Relaxed structures from a DFT study of one Zr atom on free-standing graphene with a divacancy whose 4 rim atoms are replaced by N

They can include metastable forms and reference structures, such as a clean host or a free molecule. Learned potentials proposed many of the starting structures, and made any amorphous part.

A slab (C66N4Zr, net moment 1 μB), relaxed in r2SCAN+rVV10:
71
Lattice="14.7285 0 0 -7.3642 12.7552 0 0 0 14" pbc="T T F"
C 9.221 0.345 6.52
C 4.285 0.369 6.488
C 6.749 0.354 6.488
C 1.868 1.806 6.518
C 4.305 1.789 6.488
C 6.764 1.769 6.486
C 9.234 1.76 6.514
C 0.628 2.522 6.518
C 3.085 2.514 6.505
C 5.533 2.483 6.482
C 7.998 2.471 6.495
C 10.476 2.452 6.523
C 12.941 2.48 6.526
C -1.825 3.897 6.488
C 0.632 3.93 6.505
C 3.079 3.919 6.493
C 5.533 3.9 6.483
C 7.992 3.887 6.493
C 10.454 3.875 6.498
C -0.605 4.625 6.488
C 1.852 4.627 6.493
C 4.308 4.612 6.482
C 6.76 4.599 6.489
C 9.22 4.59 6.495
C 11.669 4.599 6.488
C -3.07 6.023 6.488
C -0.619 6.035 6.482
C 1.837 6.038 6.482
C 4.296 6.021 6.485
C 6.751 6.011 6.504
C 9.211 6.012 6.504
C -1.852 6.743 6.486
C 0.609 6.742 6.483
C 3.064 6.732 6.485
C 5.522 6.716 6.505
C 7.978 6.72 6.522
C 10.426 6.735 6.501
C 3.053 8.141 6.505
C 5.506 8.126 6.543
C -4.314 8.159 6.52
C -1.861 8.164 6.495
C 0.6 8.155 6.49
C 4.282 8.832 6.543
C -3.095 8.878 6.514
C -0.632 8.866 6.493
C 1.828 8.853 6.505
C -3.117 10.3 6.523
C -0.637 10.282 6.495
C 1.828 10.27 6.522
C -1.873 10.992 6.498
C 0.599 10.984 6.504
C -4.325 12.449 6.526
C -1.854 12.407 6.488
C 0.617 12.398 6.502
C 11.698 0.299 6.623
N 1.879 0.423 6.552
C 11.723 1.73 6.563
N -0.575 1.84 6.552
C 7.964 8.129 6.564
C 6.726 8.825 6.591
C 9.179 8.862 6.563
C 4.278 10.239 6.592
C -5.593 10.281 6.623
C -4.365 11.019 6.563
C 3.056 10.963 6.564
C 3.083 12.382 6.564
C 6.727 10.227 6.67
C 5.491 10.941 6.671
N 7.92 10.919 6.751
N 5.493 12.32 6.751
Zr 0.051 0.09 7.518

A slab (C66N4Zr, net moment 1 μB), relaxed in r2SCAN+rVV10:
71
Lattice="14.7285 0 0 -7.3642 12.7552 0 0 0 14" pbc="T T F"
C 9.215 0.349 6.487
C 11.686 0.307 6.523
C 6.744 0.358 6.501
C 6.763 1.772 6.503
C 9.235 1.764 6.497
C 5.533 2.486 6.521
C 7.999 2.474 6.495
C 10.478 2.456 6.522
C 3.079 3.923 6.543
C 5.534 3.903 6.505
C 7.994 3.889 6.493
C 10.457 3.877 6.513
C 1.856 4.63 6.543
C 4.309 4.615 6.506
C 6.761 4.601 6.491
C 9.223 4.592 6.495
C 11.675 4.596 6.519
C -3.065 6.021 6.501
C -0.616 6.036 6.522
C 1.84 6.04 6.506
C 4.297 6.023 6.489
C 6.753 6.013 6.486
C 9.214 6.013 6.486
C -1.849 6.744 6.503
C 0.611 6.745 6.505
C 3.066 6.734 6.489
C 5.524 6.718 6.486
C 7.98 6.721 6.484
C 10.431 6.733 6.488
C 3.053 8.144 6.486
C 5.509 8.128 6.498
C 7.967 8.131 6.489
C -4.308 8.157 6.487
C -1.859 8.166 6.495
C 0.601 8.157 6.491
C 4.282 8.837 6.498
C 6.729 8.826 6.507
C -3.092 8.881 6.497
C -0.631 8.869 6.493
C 1.829 8.856 6.486
C 9.187 8.859 6.487
C 4.276 10.242 6.507
C 6.734 10.234 6.517
C -5.579 10.275 6.523
C -3.114 10.304 6.522
C -0.637 10.284 6.495
C 1.828 10.273 6.484
N 7.937 10.916 6.547
C -1.873 10.996 6.513
C 0.598 10.987 6.486
C 3.056 10.966 6.489
C 5.494 10.95 6.517
N 5.482 12.333 6.547
C -1.859 12.411 6.519
C 0.613 12.401 6.488
C 3.076 12.387 6.487
C 4.278 0.374 6.563
C 11.727 1.736 6.562
C 4.305 1.793 6.563
C 3.084 2.516 6.59
C 12.954 2.474 6.622
C -1.817 3.893 6.563
C 0.635 3.93 6.59
C -0.602 4.626 6.563
C -4.362 11.025 6.562
C -4.337 12.457 6.622
C 1.87 1.815 6.67
C 0.634 2.528 6.67
N 1.867 0.436 6.752
N -0.559 1.837 6.752
Zr 7.309 12.662 7.516
